Relaxed crystal structures

Ca3Zn2Ge3 (Cmcm), relaxed in r2SCAN:
{"group": "Cmcm", "cell": {"a": 4.467, "b": 10.588, "c": 14.52}, "sites": [["Ca", "4c", 0, 0.1289, 0.25], ["Ca", "8f", 0, 0.4081, 0.1102], ["Zn", "8f", 0, 0.2906, 0.5945], ["Ge", "4c", 0, 0.8277, 0.25], ["Ge", "8f", 0, 0.1111, 0.0362]]}

Zr3Nb2Ge3 (P63/mcm), relaxed in r2SCAN:
{"group": "P6_3/mcm", "cell": {"a": 7.944, "c": 5.446}, "sites": [["Zr", "6g", 0.257, 0, 0.25], ["Nb", "4d", "1/3", "2/3", 0], ["Ge", "6g", 0.6096, 0, 0.25]]}

Ba3Al2Ge3 (Cmcm), relaxed in r2SCAN:
{"group": "Cmcm", "cell": {"a": 4.617, "b": 13.083, "c": 15.368}, "sites": [["Ba", "4c", 0, 0.1463, 0.25], ["Ba", "8f", 0, 0.4281, 0.1038], ["Al", "8f", 0, 0.265, 0.5944], ["Ge", "4c", 0, 0.8321, 0.25], ["Ge", "8f", 0, 0.154, 0.0451]]}

Ca3Al2Ge3 (Pnma), relaxed in r2SCAN:
{"group": "Pnma", "cell": {"a": 11.393, "b": 4.331, "c": 14.775}, "sites": [["Ca", "4c", 0.1055, 0.25, 0.0618], ["Ca", "4c", 0.1231, 0.25, 0.7967], ["Ca", "4c", 0.3947, 0.25, 0.9336], ["Al", "4c", 0.1381, 0.25, 0.2902], ["Al", "4c", 0.1846, 0.25, 0.589], ["Ge", "4c", 0.2988, 0.25, 0.4337], ["Ge", "4c", 0.3602, 0.25, 0.7003], ["Ge", "4c", 0.4287, 0.25, 0.1366]]}

Ba3Al2Ge3 (Pnma), relaxed in r2SCAN:
{"group": "Pnma", "cell": {"a": 12.411, "b": 4.503, "c": 16.916}, "sites": [["Ba", "4c", 0.0893, 0.25, 0.0696], ["Ba", "4c", 0.1562, 0.25, 0.8061], ["Ba", "4c", 0.4018, 0.25, 0.9398], ["Al", "4c", 0.0677, 0.25, 0.2768], ["Al", "4c", 0.2048, 0.25, 0.6019], ["Ge", "4c", 0.293, 0.25, 0.4583], ["Ge", "4c", 0.3841, 0.25, 0.71], ["Ge", "4c", 0.3981, 0.25, 0.1413]]}

Sc3Ga2Ge3 (I4cm), relaxed in r2SCAN:
{"group": "I4cm", "cell": {"a": 7.483, "c": 10.403}, "sites": [["Sc", "4a", 0, 0, 0], ["Sc", "8c", 0.1594, 0.6594, 0.2344], ["Ga", "8c", 0.1404, 0.6404, 0.918], ["Ge", "4a", 0, 0, 0.2509], ["Ge", "8c", 0.1499, 0.6499, 0.5511]]}

Sc3Ga2Ge3 (Cmcm), relaxed in r2SCAN:
{"group": "Cmcm", "cell": {"a": 3.965, "b": 10.558, "c": 13.981}, "sites": [["Sc", "4c", 0, 0.1623, 0.25], ["Sc", "8f", 0, 0.4506, 0.1154], ["Ga", "8f", 0, 0.2665, 0.6134], ["Ge", "4c", 0, 0.895, 0.25], ["Ge", "8f", 0, 0.115, 0.0375]]}

Sc2Nb3Ge3 (Amm2), relaxed in r2SCAN:
{"group": "Amm2", "cell": {"a": 5.413, "b": 13.654, "c": 7.782}, "sites": [["Sc", "2a", 0, 0, 0.0026], ["Sc", "2b", 0.5, 0, 0.5], ["Sc", "4d", 0, 0.1269, 0.3752], ["Nb", "4e", 0.5, 0.134, 0.1131], ["Nb", "8f", 0.25, 0.167, 0.7484], ["Ge", "2a", 0, 0, 0.6405], ["Ge", "2b", 0.5, 0, 0.8625], ["Ge", "4d", 0, 0.1949, 0.0528], ["Ge", "4e", 0.5, 0.1928, 0.4401]]}

Ba3Al2Ge3 (Cmcm), relaxed in PBEsol:
{"group": "Cmcm", "cell": {"a": 4.566, "b": 12.708, "c": 15.198}, "sites": [["Ba", "4c", 0, 0.1414, 0.25], ["Ba", "8f", 0, 0.4293, 0.104], ["Al", "8f", 0, 0.2667, 0.5964], ["Ge", "4c", 0, 0.8345, 0.25], ["Ge", "8f", 0, 0.1508, 0.044]]}
